Relaxed point defects in Hf3Ge2 (P4/mbm)

Each is one defect in a periodic cell, named by the atoms that it adds and removes. Nearby atoms may have rearranged, and its site needn't be the most stable one. Unless it was free, the lattice is the bulk crystal's, which may come from another functional.

Sn in place of one Ge atom (Ge23Hf36Sn), relaxed in r2SCAN:
60
Lattice="7.1151 7.1151 0 -7.1151 7.1151 0 0 0 11.1098" pbc="T T T"
Ge 0.931 2.622 0
Hf -3.559 3.565 0
Ge -0.935 4.489 0
Ge -4.495 6.178 0
Sn 2.631 6.188 0
Hf -7.108 7.114 0
Hf -0.052 7.134 0
Ge -2.64 8.032 0
Ge 4.528 8.085 0
Ge 0.932 9.742 0
Hf -3.539 10.62 0
Ge -0.931 11.605 0
Hf -1.204 2.353 1.868
Hf 1.161 4.718 1.9
Hf -2.352 5.902 1.852
Hf 4.829 5.912 1.891
Hf -4.77 8.321 1.852
Hf 2.355 8.386 1.891
Hf -1.21 9.463 1.852
Hf 1.208 11.881 1.855
Ge 0.933 2.614 3.719
Hf -3.561 3.56 3.724
Ge -0.944 4.49 3.719
Ge -4.489 6.184 3.702
Ge 2.627 6.185 3.687
Hf -7.112 7.112 3.724
Hf -0.002 7.116 3.706
Ge -2.628 8.044 3.699
Ge 4.492 8.05 3.714
Ge 0.922 9.748 3.722
Hf -3.557 10.67 3.706
Ge -0.924 11.595 3.722
Hf -1.207 2.351 5.555
Hf 1.215 4.773 5.555
Hf -2.356 5.916 5.555
Hf 4.759 5.907 5.555
Hf -4.757 8.317 5.555
Hf 2.349 8.316 5.555
Hf -1.22 9.453 5.555
Hf 1.216 11.888 5.555
Ge 0.933 2.614 7.391
Hf -3.561 3.56 7.386
Ge -0.944 4.49 7.391
Ge -4.489 6.184 7.408
Ge 2.627 6.185 7.423
Hf -7.112 7.112 7.386
Hf -0.002 7.116 7.403
Ge -2.628 8.044 7.411
Ge 4.492 8.05 7.396
Ge 0.922 9.748 7.388
Hf -3.557 10.67 7.403
Ge -0.924 11.595 7.388
Hf -1.204 2.353 9.242
Hf 1.161 4.718 9.21
Hf 4.829 5.912 9.219
Hf 2.355 8.386 9.219
Hf -2.352 5.902 9.257
Hf -4.77 8.321 9.257
Hf -1.21 9.463 9.257
Hf 1.208 11.881 9.254
